Relaxed structures from a DFT study of a free-standing 1.37 nm thick (111) film of Mo (Im-3m); 15 atomic layers

They can include metastable forms, forms that only their symmetry keeps from distorting, and reference structures, such as a clean host or a free molecule. Many lattices were held, and may come from another functional.

A film (15 Mo atoms), relaxed in PBEsol:
15
Lattice="4.4605 0 0 2.2303 3.8629 0 0 0 27.7" pbc="T T F"
Mo 4.461 2.575 7.847
Mo 2.23 1.288 8.552
Mo 0 0 9.247
Mo 4.461 2.575 10.274
Mo 2.23 1.288 11.153
Mo 0 0 12.067
Mo 4.461 2.575 12.956
Mo 2.23 1.288 13.85
Mo 0 0 14.744
Mo 4.461 2.575 15.633
Mo 2.23 1.288 16.547
Mo 0 0 17.426
Mo 4.461 2.575 18.453
Mo 2.23 1.288 19.148
Mo 0 0 19.853

A film (15 Mo atoms), relaxed in r2SCAN:
15
Lattice="4.4605 0 0 2.2303 3.8629 0 0 0 27.7" pbc="T T F"
Mo 4.461 2.575 7.742
Mo 2.23 1.288 8.464
Mo 0 0 9.187
Mo 4.461 2.575 10.202
Mo 2.23 1.288 11.107
Mo 0 0 12.035
Mo 4.461 2.575 12.939
Mo 2.23 1.288 13.85
Mo 0 0 14.761
Mo 4.461 2.575 15.665
Mo 2.23 1.288 16.593
Mo 0 0 17.498
Mo 4.461 2.575 18.513
Mo 2.23 1.288 19.236
Mo 0 0 19.958
